Relaxed structures from a DFT study of CCN adsorbed on Ir(211)

They can include metastable forms and reference structures, such as a clean host or a free molecule. Learned potentials proposed many of the starting structures, and made any amorphous part.

A slab (C2Ir72N), relaxed in rev-vdW-DF2 with the first 36 atoms held:
75
Lattice="10.5678 0 0 -2.1136 10.3543 0 0 0 25" pbc="T T F"
Ir 9.511 0.863 6
Ir 7.397 2.589 6
Ir 5.284 4.314 6
Ir 3.17 6.04 6
Ir 1.057 7.766 6
Ir -1.057 9.492 6
Ir 3.523 0 6.788
Ir 1.409 1.726 6.788
Ir -0.705 3.451 6.788
Ir 7.75 5.177 6.788
Ir 5.636 6.903 6.788
Ir 3.523 8.629 6.788
Ir 5.988 0.863 7.575
Ir 3.875 2.589 7.575
Ir 1.761 4.314 7.575
Ir -0.352 6.04 7.575
Ir 8.102 7.766 7.575
Ir 5.988 9.492 7.575
Ir 0 0 8.363
Ir 8.454 1.726 8.363
Ir 6.341 3.451 8.363
Ir 4.227 5.177 8.363
Ir 2.114 6.903 8.363
Ir 0 8.629 8.363
Ir 2.466 0.863 9.151
Ir 0.352 2.589 9.151
Ir 8.806 4.314 9.151
Ir 6.693 6.04 9.151
Ir 4.579 7.766 9.151
Ir 2.466 9.492 9.151
Ir 7.045 0 9.938
Ir 4.932 1.726 9.938
Ir 2.818 3.451 9.938
Ir 0.705 5.177 9.938
Ir -1.409 6.903 9.938
Ir 7.045 8.629 9.938
Ir 9.505 0.852 10.711
Ir 7.388 2.581 10.711
Ir 5.276 4.295 10.704
Ir 3.155 6.017 10.718
Ir 1.037 7.746 10.718
Ir -1.074 9.48 10.704
Ir 1.391 1.704 11.46
Ir 9.839 3.422 11.454
Ir 7.732 5.155 11.46
Ir 5.605 6.883 11.473
Ir 3.511 8.614 11.452
Ir 1.396 10.32 11.473
Ir 6.003 0.863 12.245
Ir 3.881 2.598 12.246
Ir 8.11 7.774 12.246
Ir 5.986 9.506 12.245
Ir 1.753 4.321 12.272
Ir -0.344 6.034 12.272
Ir 10.561 0.004 13.148
Ir 6.346 3.446 13.148
Ir 4.251 5.144 13.116
Ir 2.098 6.885 13.097
Ir -0.037 8.646 13.116
Ir 8.452 1.723 13.157
Ir 2.451 0.842 13.781
Ir 0.34 2.573 13.784
Ir 8.793 4.3 13.784
Ir 6.675 6.022 13.781
Ir 4.629 7.744 13.887
Ir 2.434 9.536 13.887
Ir 4.872 1.685 14.495
Ir 2.778 3.358 14.496
Ir 9.075 6.845 14.496
Ir 7.017 8.563 14.495
Ir 4.927 10.349 14.513
Ir 0.629 5.085 14.578
C 2.86 7.817 14.859
C 2.142 6.938 15.625
N 1.459 6.1 16.174

A slab (C2Ir72N), relaxed in rev-vdW-DF2 with the first 36 atoms held:
75
Lattice="10.5678 0 0 -2.1136 10.3543 0 0 0 25" pbc="T T F"
Ir 9.511 0.863 6
Ir 7.397 2.589 6
Ir 5.284 4.314 6
Ir 3.17 6.04 6
Ir 1.057 7.766 6
Ir -1.057 9.492 6
Ir 3.523 0 6.788
Ir 1.409 1.726 6.788
Ir -0.705 3.451 6.788
Ir 7.75 5.177 6.788
Ir 5.636 6.903 6.788
Ir 3.523 8.629 6.788
Ir 5.988 0.863 7.575
Ir 3.875 2.589 7.575
Ir 1.761 4.314 7.575
Ir -0.352 6.04 7.575
Ir 8.102 7.766 7.575
Ir 5.988 9.492 7.575
Ir 0 0 8.363
Ir 8.454 1.726 8.363
Ir 6.341 3.451 8.363
Ir 4.227 5.177 8.363
Ir 2.114 6.903 8.363
Ir 0 8.629 8.363
Ir 2.466 0.863 9.151
Ir 0.352 2.589 9.151
Ir 8.806 4.314 9.151
Ir 6.693 6.04 9.151
Ir 4.579 7.766 9.151
Ir 2.466 9.492 9.151
Ir 7.045 0 9.938
Ir 4.932 1.726 9.938
Ir 2.818 3.451 9.938
Ir 0.705 5.177 9.938
Ir -1.409 6.903 9.938
Ir 7.045 8.629 9.938
Ir 9.498 0.847 10.716
Ir 7.381 2.568 10.716
Ir 5.273 4.291 10.704
Ir 3.159 6.026 10.702
Ir 1.036 7.75 10.704
Ir -1.074 9.472 10.716
Ir 1.39 1.701 11.455
Ir 9.843 3.428 11.455
Ir 7.732 5.15 11.451
Ir 5.604 6.882 11.485
Ir 3.508 8.593 11.485
Ir 1.386 10.332 11.451
Ir 5.992 0.867 12.253
Ir 3.858 2.604 12.282
Ir 1.765 4.319 12.25
Ir -0.334 6.027 12.282
Ir 8.105 7.77 12.253
Ir 5.988 9.491 12.259
Ir 4.244 5.163 13.049
Ir 2.096 6.917 13.049
Ir 6.333 3.445 13.133
Ir -0.006 8.62 13.133
Ir 0.001 0.005 13.16
Ir 8.459 1.728 13.16
Ir 2.453 0.825 13.769
Ir 0.33 2.561 13.76
Ir 8.771 4.295 13.768
Ir 6.705 6.026 13.777
Ir 2.449 9.5 13.777
Ir 4.577 7.763 13.897
Ir 4.865 1.661 14.503
Ir 9.108 6.825 14.503
Ir 7.036 8.566 14.5
Ir 4.872 10.333 14.5
Ir 2.805 3.397 14.577
Ir 0.654 5.154 14.577
C 2.363 5.052 15.556
C 3.215 6.095 15.814
N 3.969 7.019 15.751

A slab (C2Ir72N), relaxed in rev-vdW-DF2 with the first 36 atoms held:
75
Lattice="10.5678 0 0 -2.1136 10.3543 0 0 0 25" pbc="T T F"
Ir 9.511 0.863 6
Ir 7.397 2.589 6
Ir 5.284 4.314 6
Ir 3.17 6.04 6
Ir 1.057 7.766 6
Ir -1.057 9.492 6
Ir 3.523 0 6.788
Ir 1.409 1.726 6.788
Ir -0.705 3.451 6.788
Ir 7.75 5.177 6.788
Ir 5.636 6.903 6.788
Ir 3.523 8.629 6.788
Ir 5.988 0.863 7.575
Ir 3.875 2.589 7.575
Ir 1.761 4.314 7.575
Ir -0.352 6.04 7.575
Ir 8.102 7.766 7.575
Ir 5.988 9.492 7.575
Ir 0 0 8.363
Ir 8.454 1.726 8.363
Ir 6.341 3.451 8.363
Ir 4.227 5.177 8.363
Ir 2.114 6.903 8.363
Ir 0 8.629 8.363
Ir 2.466 0.863 9.151
Ir 0.352 2.589 9.151
Ir 8.806 4.314 9.151
Ir 6.693 6.04 9.151
Ir 4.579 7.766 9.151
Ir 2.466 9.492 9.151
Ir 7.045 0 9.938
Ir 4.932 1.726 9.938
Ir 2.818 3.451 9.938
Ir 0.705 5.177 9.938
Ir -1.409 6.903 9.938
Ir 7.045 8.629 9.938
Ir 9.497 0.844 10.717
Ir 7.384 2.571 10.717
Ir 5.271 4.298 10.71
Ir 3.156 6.024 10.717
Ir 1.041 7.748 10.717
Ir -1.077 9.467 10.717
Ir 1.385 1.696 11.46
Ir 9.849 3.425 11.451
Ir 7.721 5.14 11.465
Ir 5.606 6.867 11.465
Ir 3.5 8.609 11.451
Ir 1.385 10.324 11.46
Ir 3.866 2.577 12.213
Ir 5.988 0.867 12.254
Ir 1.765 4.315 12.254
Ir -0.343 6.043 12.255
Ir 8.108 7.773 12.254
Ir 5.989 9.501 12.255
Ir 0.001 0.01 13.145
Ir 8.435 1.735 13.134
Ir 2.126 6.885 13.134
Ir 0.01 8.632 13.145
Ir 6.342 3.478 13.208
Ir 4.253 5.185 13.208
Ir 2.449 0.843 13.779
Ir 0.322 2.567 13.775
Ir 8.823 4.302 13.785
Ir 6.736 6.092 13.791
Ir 4.564 7.779 13.784
Ir 2.451 9.457 13.776
Ir 4.876 1.669 14.506
Ir 2.774 3.386 14.506
Ir 0.655 5.095 14.498
Ir 9.136 6.845 14.501
Ir 6.993 8.595 14.501
Ir 4.861 10.289 14.498
C 4.855 3.79 14.794
C 5.321 4.36 16.006
N 5.703 4.831 17.008

A slab (C2Ir72N), relaxed in rev-vdW-DF2 with the first 36 atoms held:
75
Lattice="10.5678 0 0 -2.1136 10.3543 0 0 0 25" pbc="T T F"
Ir 9.511 0.863 6
Ir 7.397 2.589 6
Ir 5.284 4.314 6
Ir 3.17 6.04 6
Ir 1.057 7.766 6
Ir -1.057 9.492 6
Ir 3.523 0 6.788
Ir 1.409 1.726 6.788
Ir -0.705 3.451 6.788
Ir 7.75 5.177 6.788
Ir 5.636 6.903 6.788
Ir 3.523 8.629 6.788
Ir 5.988 0.863 7.575
Ir 3.875 2.589 7.575
Ir 1.761 4.314 7.575
Ir -0.352 6.04 7.575
Ir 8.102 7.766 7.575
Ir 5.988 9.492 7.575
Ir 0 0 8.363
Ir 8.454 1.726 8.363
Ir 6.341 3.451 8.363
Ir 4.227 5.177 8.363
Ir 2.114 6.903 8.363
Ir 0 8.629 8.363
Ir 2.466 0.863 9.151
Ir 0.352 2.589 9.151
Ir 8.806 4.314 9.151
Ir 6.693 6.04 9.151
Ir 4.579 7.766 9.151
Ir 2.466 9.492 9.151
Ir 7.045 0 9.938
Ir 4.932 1.726 9.938
Ir 2.818 3.451 9.938
Ir 0.705 5.177 9.938
Ir -1.409 6.903 9.938
Ir 7.045 8.629 9.938
Ir 9.494 0.848 10.718
Ir 7.387 2.576 10.718
Ir 5.272 4.295 10.718
Ir 3.155 6.02 10.72
Ir 1.043 7.749 10.718
Ir -1.073 9.473 10.72
Ir 1.388 1.699 11.448
Ir 5.614 6.877 11.448
Ir 9.844 3.428 11.456
Ir 7.731 5.154 11.456
Ir 3.502 8.611 11.468
Ir 1.396 10.331 11.468
Ir 6.001 0.878 12.248
Ir 3.881 2.578 12.249
Ir 5.977 9.495 12.249
Ir 1.766 4.321 12.256
Ir -0.35 6.043 12.257
Ir 8.107 7.772 12.256
Ir 8.448 1.726 13.148
Ir 6.342 3.446 13.148
Ir 4.227 5.169 13.137
Ir 8.446 10.353 13.137
Ir 2.117 6.906 13.155
Ir 0.002 8.632 13.156
Ir 2.406 0.861 13.765
Ir 0.345 2.581 13.78
Ir 8.8 4.307 13.782
Ir 6.687 6.032 13.78
Ir 4.59 7.707 13.765
Ir 2.415 9.429 13.843
Ir 2.768 3.378 14.498
Ir 0.65 5.107 14.499
Ir 9.101 6.835 14.499
Ir 6.983 8.565 14.498
Ir 4.853 1.722 14.559
Ir 4.943 10.276 14.559
C 5.285 0.003 15.523
C 2.878 9.996 16.845
N 2.634 9.693 17.95

A slab (C2Ir72N), relaxed in rev-vdW-DF2 with the first 36 atoms held:
75
Lattice="10.5678 0 0 -2.1136 10.3543 0 0 0 25" pbc="T T F"
Ir 9.511 0.863 6
Ir 7.397 2.589 6
Ir 5.284 4.314 6
Ir 3.17 6.04 6
Ir 1.057 7.766 6
Ir -1.057 9.492 6
Ir 3.523 0 6.788
Ir 1.409 1.726 6.788
Ir -0.705 3.451 6.788
Ir 7.75 5.177 6.788
Ir 5.636 6.903 6.788
Ir 3.523 8.629 6.788
Ir 5.988 0.863 7.575
Ir 3.875 2.589 7.575
Ir 1.761 4.314 7.575
Ir -0.352 6.04 7.575
Ir 8.102 7.766 7.575
Ir 5.988 9.492 7.575
Ir 0 0 8.363
Ir 8.454 1.726 8.363
Ir 6.341 3.451 8.363
Ir 4.227 5.177 8.363
Ir 2.114 6.903 8.363
Ir 0 8.629 8.363
Ir 2.466 0.863 9.151
Ir 0.352 2.589 9.151
Ir 8.806 4.314 9.151
Ir 6.693 6.04 9.151
Ir 4.579 7.766 9.151
Ir 2.466 9.492 9.151
Ir 7.045 0 9.938
Ir 4.932 1.726 9.938
Ir 2.818 3.451 9.938
Ir 0.705 5.177 9.938
Ir -1.409 6.903 9.938
Ir 7.045 8.629 9.938
Ir 9.503 0.859 10.702
Ir 7.386 2.568 10.714
Ir 5.272 4.29 10.7
Ir 3.152 6.03 10.705
Ir 1.026 7.763 10.679
Ir -1.079 9.481 10.714
Ir 1.391 1.707 11.459
Ir 9.846 3.434 11.46
Ir 7.733 5.153 11.452
Ir 5.605 6.873 11.476
Ir 3.508 8.604 11.464
Ir 1.385 10.336 11.453
Ir 1.76 4.293 12.248
Ir 5.998 0.871 12.253
Ir 3.876 2.62 12.276
Ir -0.322 6.034 12.273
Ir 8.106 7.779 12.259
Ir 5.997 9.495 12.255
Ir 0 0.007 13.145
Ir 6.331 3.46 13.123
Ir 2.083 6.959 13.114
Ir -0.002 8.631 13.116
Ir 8.456 1.732 13.156
Ir 4.254 5.159 13.179
Ir 2.46 0.854 13.776
Ir 0.311 2.562 13.778
Ir 8.778 4.295 13.771
Ir 6.743 6.022 13.792
Ir 2.436 9.529 13.783
Ir 4.571 7.781 13.929
Ir 4.894 1.649 14.506
Ir 9.119 6.839 14.505
Ir 7.002 8.551 14.5
Ir 4.864 10.31 14.5
Ir 2.77 3.293 14.627
Ir 0.666 5.189 14.562
C 3.335 6.346 14.604
C 2.552 5.446 15.417
N 2.732 4.454 16.24
